Relaxed point defects in Cd2ZnS3 (Imm2)

Each is one defect in a periodic cell, named by the atoms that it adds and removes. Nearby atoms may have rearranged, and its site needn't be the most stable one. Unless it was free, the lattice is the bulk crystal's, which may come from another functional.

Na in place of one Cd atom (Cd15NaS24Zn8, charge +1), relaxed in r2SCAN:
48
Lattice="8.0262 0 -5.7425 -8.0262 0 -5.7425 0 12.1181 0" pbc="T T T"
Cd 0.139 8.079 -11.375
S -1.971 7.981 -10.026
S -2.143 4.153 -9.863
S 2.147 8.255 -9.864
Zn -1.899 6.09 -8.702
Zn 1.939 6.298 -8.719
Cd -2.08 1.993 -8.616
Cd -2 10.112 -8.642
Cd 1.987 10.319 -8.491
Cd 1.927 1.584 -8.307
S 0.052 6.063 -7.396
S 3.827 6.011 -7.346
S -3.739 6.214 -7.313
S -4.076 1.894 -7.073
S -4.032 10.267 -7.139
S -0.113 1.948 -6.978
S 4.005 1.943 -7.032
S -0.046 10.19 -7.016
S 4.024 10.217 -7.012
Cd -3.905 4.105 -5.957
Cd -3.941 8.185 -5.75
Zn -4.051 12.117 -5.75
Zn 4.061 0.002 -5.69
Na 7.753 3.506 -5.696
Cd 3.926 4.082 -5.652
Cd 0.01 4.167 -5.714
Cd 0.061 7.987 -5.744
Cd 3.981 8.031 -5.733
Zn -0.074 12.098 -5.681
S -6.168 4.853 -4.907
S 6.049 0.004 -4.453
S -6.078 0.067 -4.508
S -2.093 12.029 -4.48
S 2.004 12.09 -4.536
S -2.067 4.095 -4.202
S -1.942 7.939 -4.154
S 1.938 4.195 -4.096
S 2.009 7.88 -4.122
Zn -2.608 6.027 -3.197
Cd -2.08 1.886 -2.919
Cd 1.994 1.941 -2.939
Cd 1.992 10.132 -2.938
Cd -2.027 10.115 -2.823
Zn 2.304 6.041 -2.72
S -0.036 1.598 -1.568
S 0.017 10.072 -1.358
S 0.852 5.766 -0.796
Zn -0.056 12.006 -0.075

Na in place of one Cd atom (Cd15NaS24Zn8, charge +3, atomic moments summing to 1.3 μB), loosely relaxed in r2SCAN:
48
Lattice="8.0262 0 -5.7425 -8.0262 0 -5.7425 0 12.1181 0" pbc="T T T"
Cd -0.004 8.659 -11.129
Zn 0.002 11.825 -11.104
Na 0.017 5.507 -10.81
S -2.02 7.854 -9.931
S 2.015 7.859 -9.929
S -1.964 4.05 -9.833
S 2 4.056 -9.814
Cd -2.005 1.917 -8.523
Cd 2.013 1.915 -8.507
Zn -2.052 5.944 -8.505
Zn 2.035 5.962 -8.491
Cd -2.051 10.048 -8.54
Cd 2.047 10.055 -8.54
S -4.056 6.017 -7.326
S 4.049 6.017 -7.327
S -0.007 6.064 -7.341
S -4.095 1.793 -7.082
S 4.103 1.798 -7.07
S -0.002 10.159 -7.069
S -0.002 1.811 -7.021
S -4.023 10.139 -7.002
S 4.02 10.139 -7.002
Cd -4.258 3.969 -5.86
Cd 0.001 4.036 -5.854
Cd 4.269 3.979 -5.848
Cd -3.975 7.987 -5.712
Cd -0.003 8.017 -5.74
Cd 3.971 7.989 -5.708
Zn -3.987 12.044 -5.7
Zn -0.001 12.035 -5.702
Zn 3.99 12.044 -5.7
S -2.145 4.132 -4.469
S 2.144 4.13 -4.471
S -5.988 12.074 -4.4
S -1.987 12.095 -4.427
S 1.987 12.096 -4.426
S 5.991 12.065 -4.401
S 1.964 7.938 -4.151
S -1.97 7.94 -4.15
Cd 2.14 2.076 -3.051
Zn -2.23 5.944 -3.078
Zn 2.223 5.943 -3.078
Cd -2.142 2.074 -3.049
Cd -2.082 10.115 -2.861
Cd 2.08 10.114 -2.863
S -0.004 5.284 -2.06
S 0.002 3.322 -1.684
S 0 10.381 -1.387

Na in place of one Cd atom (Cd15NaS24Zn8, charge +2, atomic moments summing to 0.6 μB), relaxed in r2SCAN:
48
Lattice="8.0262 0 -5.7425 -8.0262 0 -5.7425 0 12.1181 0" pbc="T T T"
Cd -0.001 8.641 -11.114
Zn 0 11.817 -11.077
Na 0.005 5.467 -10.797
S -1.964 4.043 -9.878
S 1.97 4.042 -9.875
S -2.017 7.853 -9.914
S 2.015 7.853 -9.914
Cd -2.012 1.96 -8.53
Cd 2.014 1.959 -8.528
Zn -2.074 5.889 -8.526
Zn 2.075 5.889 -8.524
Cd -2.047 10.044 -8.529
Cd 2.045 10.045 -8.53
S 0.001 6.053 -7.379
S -4.067 6.016 -7.324
S 4.069 6.017 -7.322
S -4.102 1.804 -7.076
S 4.104 1.803 -7.075
S 0 1.813 -7.037
S -4.025 10.139 -6.992
S 4.022 10.138 -6.991
S -0.001 10.155 -7.049
Cd 0.002 4.037 -5.879
Cd -4.253 3.98 -5.822
Cd 4.257 3.98 -5.822
Cd -0.001 7.983 -5.76
Cd -3.987 7.969 -5.712
Cd 3.984 7.97 -5.71
Zn -4 12.06 -5.705
Zn -0.001 12.055 -5.707
Zn 4.001 12.06 -5.704
S -2.107 4.14 -4.478
S 2.111 4.139 -4.479
S -5.99 12.065 -4.384
S -1.992 12.112 -4.423
S 1.991 12.113 -4.423
S 5.991 12.064 -4.383
S -1.968 7.945 -4.155
S 1.965 7.945 -4.153
Zn -2.211 5.94 -3.076
Zn 2.209 5.938 -3.076
Cd -2.14 2.107 -3.039
Cd 2.14 2.107 -3.039
Cd -2.085 10.124 -2.866
Cd 2.082 10.125 -2.866
S 0 5.305 -2.043
S 0.001 3.338 -1.666
S -0.001 10.373 -1.374

Na in place of one Cd atom (Cd31NaS48Zn16, charge -1), relaxed in r2SCAN:
96
Lattice="8.0262 0 -11.4851 8.0262 0 11.4851 8.0262 -12.1181 0" pbc="T T T"
S 14.024 -7.97 -9.881
S 10.038 -4.169 -9.936
Cd 14.045 -10.124 -8.621
Zn 10.03 -6.075 -8.594
Zn 14.029 -6.086 -8.595
Cd 10.027 -1.987 -8.621
S 12.023 -6.054 -7.319
S 12.039 -10.23 -7.055
S 16.049 -10.234 -7.055
S 8.024 -1.92 -7.067
S 12.038 -1.91 -7.081
Cd 16.049 -8.049 -5.757
Cd 12.036 -8.051 -5.748
Cd 8.023 -4.091 -5.733
Cd 12.047 -4.071 -5.742
Zn 4.015 -0.017 -5.728
Zn 8.023 -0.014 -5.722
Zn 12.037 -0.015 -5.728
S 6.017 -0.014 -4.456
S 10.032 -0.013 -4.459
S 10.039 -7.975 -4.197
S 14.046 -7.981 -4.2
S 18.053 -7.981 -4.203
S 14.044 -4.159 -4.186
S 6.005 -4.134 -4.212
S 10.043 -4.131 -4.214
Cd 10.013 -10.159 -2.865
Cd 14.034 -10.145 -2.862
Cd 18.068 -10.145 -2.864
Zn 14.032 -6.076 -2.855
Zn 18.066 -6.076 -2.859
Zn 6.039 -6.048 -2.869
Zn 10.006 -6.044 -2.871
Cd 6.03 -1.992 -2.851
Cd 10.019 -1.99 -2.852
Cd 14.047 -1.983 -2.859
S 8.023 -6 -1.675
S 12.027 -6.073 -1.601
S 16.05 -6.09 -1.606
S 8.027 -10.316 -1.376
S 12.036 -10.208 -1.32
S 16.052 -10.22 -1.329
S 20.065 -10.206 -1.322
S 16.051 -1.976 -1.316
S 4.012 -1.918 -1.316
S 8.025 -1.915 -1.3
S 12.036 -1.917 -1.315
Zn 20.073 -12.114 0.012
Na 8.028 -8.056 -0.048
Cd 16.049 -8.056 0.008
Cd 11.98 -8.038 0.042
Cd 20.115 -8.037 0.042
Cd 4.026 -4.102 0.002
Cd 8.024 -4.143 -0.019
Cd 12.022 -4.101 0.002
Cd 16.051 -4.131 0.012
Zn 4.002 0.001 0.012
Zn 8.027 -0.005 0.016
Zn 16.049 -0.031 -0.024
S 14.043 -12.117 1.278
S 18.06 -12.117 1.279
S 1.998 -0.014 1.273
S 14.05 -0.013 1.274
S 14.043 -7.975 1.545
S 18.054 -7.974 1.547
S 14.037 -4.169 1.547
S 10.05 -7.971 1.608
S 6.023 -4.162 1.555
S 10.025 -4.163 1.556
Cd 10.029 -10.126 2.865
Cd 14.034 -10.137 2.88
Cd 18.066 -10.137 2.882
Zn 10.042 -6.086 2.893
Zn 14.042 -6.076 2.887
Cd 6.022 -1.989 2.862
Cd 10.026 -1.989 2.862
Cd 14.049 -1.987 2.864
S 8.022 -6.053 4.161
S 12.05 -6.055 4.166
S 16.048 -6.07 4.155
S 12.036 -10.23 4.43
S 16.05 -10.217 4.421
S 8.024 -1.917 4.416
S 12.038 -1.911 4.404
Cd 12.038 -8.051 5.737
Cd 12.028 -4.072 5.742
Cd 16.05 -8.048 5.763
Cd 8.023 -4.085 5.753
Zn 8.023 -0.01 5.757
S 6.011 -0.027 7.009
S 10.038 -0.027 7.006
S 14.034 -7.976 7.288
S 10.029 -4.158 7.298
Cd 14.065 -10.158 8.622
Cd 10.028 -1.982 8.625
S 12.044 -6.073 9.884

One Zn vacancy (Cd24S36Zn11), relaxed in r2SCAN:
71
Lattice="0 0 -11.4851 -12.0393 0 0 -12.0393 12.1181 -11.4851" pbc="T T T"
Cd -18.059 10.139 -20.153
Cd -22.045 10.261 -20.15
Cd -14.072 10.261 -20.15
S -20.043 10.173 -18.588
S -16.075 10.173 -18.588
S -12.039 10.179 -18.627
Cd -12.039 8.057 -17.259
Cd -16.031 8.061 -17.205
Cd -8.047 8.061 -17.205
S -18.059 7.973 -15.692
S -14.009 8.007 -15.646
S -10.069 8.007 -15.646
Zn -14.085 6.059 -14.371
Zn -9.993 6.059 -14.371
Zn -6.019 6.059 -14.38
Cd -18.059 10.151 -14.373
Cd -22.078 10.263 -14.43
Cd -14.039 10.263 -14.43
S -16.06 6.059 -13.101
S -12.039 6.059 -13.079
S -8.019 6.059 -13.101
S -12.039 11.062 -13.009
S -8.047 1.893 -12.861
S -3.992 1.893 -12.861
S -20.087 10.225 -12.861
S -16.031 10.225 -12.861
Cd -8 4.049 -11.551
Cd -4.039 4.049 -11.551
Cd -20.039 8.069 -11.551
Cd -16.078 8.069 -11.551
Zn -8.05 0 -11.435
Zn -3.989 0 -11.435
Cd -12.039 4.35 -11.22
Cd -12.039 7.768 -11.22
S -10.008 0 -10.279
S -2.03 0 -10.279
S -6.019 0 -10.247
S -6.019 4.161 -9.976
S -18.059 7.956 -9.976
S -14.112 4.127 -9.93
S -9.966 4.127 -9.93
S -14.112 7.991 -9.93
S -9.966 7.991 -9.93
Cd -10.006 1.856 -8.665
Cd -2.033 1.856 -8.665
Cd -6.019 1.979 -8.668
Zn -14.09 6.059 -8.586
Zn -9.989 6.059 -8.586
Zn -6.019 6.059 -8.615
S -12.039 6.059 -7.364
S -16.059 6.059 -7.31
S -8.019 6.059 -7.31
S -12.039 1.939 -7.141
S -8.003 1.945 -7.103
S -4.036 1.945 -7.103
Zn 0 0 -5.855
Zn -7.964 0 -5.834
Zn -4.075 0 -5.834
Cd -12.039 4.06 -5.774
Cd -16.031 4.057 -5.72
Cd -8.047 4.057 -5.72
S -9.993 0 -4.654
S -2.046 0 -4.654
S -6.019 0 -4.5
S -14.009 4.11 -4.161
S -10.069 4.11 -4.161
S -6.019 4.145 -4.207
Cd -10.039 1.855 -2.945
Cd -2 1.855 -2.945
Cd -6.019 1.966 -2.888
S -12.039 1.055 -1.524
